Relaxed crystal structures

W2MoSi3 (P4/nmm), relaxed in r2SCAN:
{"group": "P4/nmm", "origin": 2, "cell": {"a": 3.171, "c": 16.661}, "sites": [["Mo", "2c", 0.25, 0.25, 0.0493], ["W", "2c", 0.25, 0.25, 0.383], ["W", "2c", 0.25, 0.25, 0.7173], ["Si", "2c", 0.25, 0.25, 0.2071], ["Si", "2c", 0.25, 0.25, 0.5417], ["Si", "2c", 0.25, 0.25, 0.8759]]}

Mo4Co3Si5 (Amm2), relaxed in r2SCAN:
{"group": "Amm2", "cell": {"a": 7.723, "b": 4.782, "c": 7.91}, "sites": [["Mo", "4c", 0.187, 0, 0.3333], ["Mo", "4c", 0.3135, 0, 0.6568], ["Si", "4c", 0.2396, 0, 0.0081], ["Si", "2a", 0, 0, 0.8077], ["Co", "4d", 0, 0.2477, 0.5683], ["Co", "2b", 0.5, 0, 0.1457], ["Si", "4e", 0.5, 0.2432, 0.3974]]}

Mo4Fe3Si5 (Amm2), relaxed in r2SCAN:
{"group": "Amm2", "cell": {"a": 7.798, "b": 4.762, "c": 7.963}, "sites": [["Mo", "4c", 0.1901, 0, 0.3333], ["Mo", "4c", 0.3161, 0, 0.658], ["Si", "4c", 0.245, 0, 0.0063], ["Si", "2a", 0, 0, 0.8141], ["Fe", "4d", 0, 0.2486, 0.5728], ["Fe", "2b", 0.5, 0, 0.1461], ["Si", "4e", 0.5, 0.2427, 0.3983]]}

Mo4Fe3Si5 (Amm2), no spin, relaxed in r2SCAN:
{"group": "Amm2", "cell": {"a": 7.667, "b": 4.831, "c": 7.919}, "sites": [["Mo", "4c", 0.1832, 0, 0.3333], ["Mo", "4c", 0.3138, 0, 0.6622], ["Si", "4c", 0.2396, 0, 0.0099], ["Si", "2a", 0, 0, 0.8137], ["Fe", "4d", 0, 0.2468, 0.5739], ["Fe", "2b", 0.5, 0, 0.1466], ["Si", "4e", 0.5, 0.2417, 0.4005]]}

Mo6Co5Si7 (Ama2), relaxed in r2SCAN:
{"group": "Ama2", "cell": {"a": 7.717, "b": 8.091, "c": 13.962}, "sites": [["Mo", "8c", 0.0656, 0.3288, 0], ["Mo", "8c", 0.0626, 0.3296, 0.3289], ["Mo", "8c", 0.0616, 0.3358, 0.6607], ["Si", "4a", 0, 0, -0.0062], ["Si", "4a", 0, 0, 0.333], ["Si", "4a", 0, 0, 0.6695], ["Si", "4b", 0.25, 0.8277, -0.0104], ["Si", "4b", 0.25, 0.8139, 0.328], ["Si", "4b", 0.25, 0.8038, 0.6675], ["Si", "4b", 0.25, 0.578, 0.0743], ["Co", "4b", 0.25, 0.5716, 0.237], ["Co", "4b", 0.25, 0.5769, 0.4091], ["Co", "4b", 0.25, 0.573, 0.5786], ["Co", "4b", 0.25, 0.5674, 0.7471], ["Co", "4b", 0.25, 0.5813, 0.9173]]}

Mo4Co4Si7 (I4/mmm), relaxed in r2SCAN:
{"group": "I4/mmm", "cell": {"a": 12.235, "c": 4.906}, "sites": [["Mo", "8h", 0.1341, 0.1341, 0], ["Mo", "8j", 0.3101, 0.5, 0], ["Co", "16k", 0.15, 0.65, 0.25], ["Si", "8i", 0.2921, 0, 0], ["Si", "8j", 0.0952, 0.5, 0], ["Si", "8h", 0.2945, 0.2945, 0], ["Si", "4e", 0, 0, 0.2474]]}

Mo4Co4Si7 (I4/mmm), no spin, relaxed in r2SCAN:
{"group": "I4/mmm", "cell": {"a": 12.238, "c": 4.895}, "sites": [["Mo", "8h", 0.134, 0.134, 0], ["Mo", "8j", 0.3102, 0.5, 0], ["Co", "16k", 0.15, 0.65, 0.25], ["Si", "8i", 0.2926, 0, 0], ["Si", "8j", 0.0951, 0.5, 0], ["Si", "8h", 0.2943, 0.2943, 0], ["Si", "4e", 0, 0, 0.2476]]}

Mo6Co5Si7 (C2/m), relaxed in r2SCAN:
{"group": "C2/m", "cell": {"a": 15.596, "b": 4.78, "c": 6.527, "beta": 116.34}, "sites": [["Mo", "4i", 0.0809, 0, 0.4482], ["Mo", "4i", 0.4221, 0, 0.804], ["Mo", "4i", 0.7487, 0, 0.1264], ["Co", "4i", 0.1602, 0, 0.1512], ["Co", "4i", 0.3307, 0, 0.3403], ["Co", "2d", 0, 0.5, 0.5], ["Si", "2a", 0, 0, 0], ["Si", "8j", 0.0891, 0.2519, 0.8217], ["Si", "4f", 0.25, 0.25, 0.5]]}

MoCoSi (Imma), relaxed in r2SCAN:
{"group": "Imma", "cell": {"a": 4.741, "b": 4.703, "c": 6.45}, "sites": [["Mo", "4e", 0, 0.25, 0.3758], ["Co", "4a", 0, 0, 0], ["Si", "4d", 0.25, 0.25, 0.75]]}

Mo6Co5Si7 (Cmcm), relaxed in r2SCAN:
{"group": "Cmcm", "cell": {"a": 4.755, "b": 7.953, "c": 23.048}, "sites": [["Mo", "8f", 0, 0.3324, 0.0215], ["Mo", "8f", 0, 0.337, 0.1453], ["Mo", "8f", 0, 0.6601, 0.1879], ["Si", "4a", 0, 0, 0], ["Si", "8f", 0, 0.0127, 0.1623], ["Si", "8f", 0, 0.8124, 0.0826], ["Co", "16h", 0.248, 0.573, 0.0823], ["Co", "4c", 0, 0.1498, 0.25], ["Si", "8g", 0.2438, 0.4011, 0.25]]}

Mo3Co4Si5 (Pmm2), relaxed in r2SCAN:
{"group": "Pmm2", "cell": {"a": 4.75, "b": 4.708, "c": 6.402}, "sites": [["Si", "1a", 0, 0, 0.376], ["Mo", "1b", 0, 0.5, 0.6396], ["Mo", "1d", 0.5, 0.5, 0.8967], ["Mo", "1c", 0.5, 0, 0.1509], ["Co", "2g", 0, 0.2497, 0.0297], ["Co", "2h", 0.5, 0.2459, 0.5234], ["Si", "2e", 0.2514, 0, 0.7793], ["Si", "2f", 0.2522, 0.5, 0.273]]}

Mo16Co13Si19 (Amm2), relaxed in r2SCAN:
{"group": "Amm2", "cell": {"a": 30.772, "b": 4.762, "c": 7.942}, "sites": [["Mo", "4c", 0.0471, 0, 0.3384], ["Mo", "4c", 0.0787, 0, 0.6615], ["Mo", "4c", 0.1719, 0, 0.66], ["Mo", "4c", 0.204, 0, 0.337], ["Mo", "4c", 0.2966, 0, 0.3322], ["Mo", "4c", 0.3288, 0, 0.6677], ["Mo", "4c", 0.4216, 0, 0.663], ["Mo", "4c", 0.4535, 0, 0.3399], ["Si", "4c", 0.0601, 0, 0.0132], ["Si", "4c", 0.1912, 0, 0.0127], ["Si", "4c", 0.3127, 0, 0], ["Si", "4c", 0.4343, 0, 0.9876], ["Si", "2a", 0, 0, 0.8124], ["Co", "4d", 0, 0.2477, 0.573], ["Co", "4c", 0.1254, 0, 0.1502], ["Si", "8f", 0.1255, 0.2437, 0.4016], ["Si", "4c", 0.2509, 0, 0.8125], ["Co", "8f", 0.2511, 0.2481, 0.5732], ["Si", "4c", 0.3746, 0, 0.1877], ["Co", "8f", 0.3744, 0.2482, 0.427], ["Co", "2b", 0.5, 0, 0.8502], ["Si", "4e", 0.5, 0.2437, 0.5988]]}
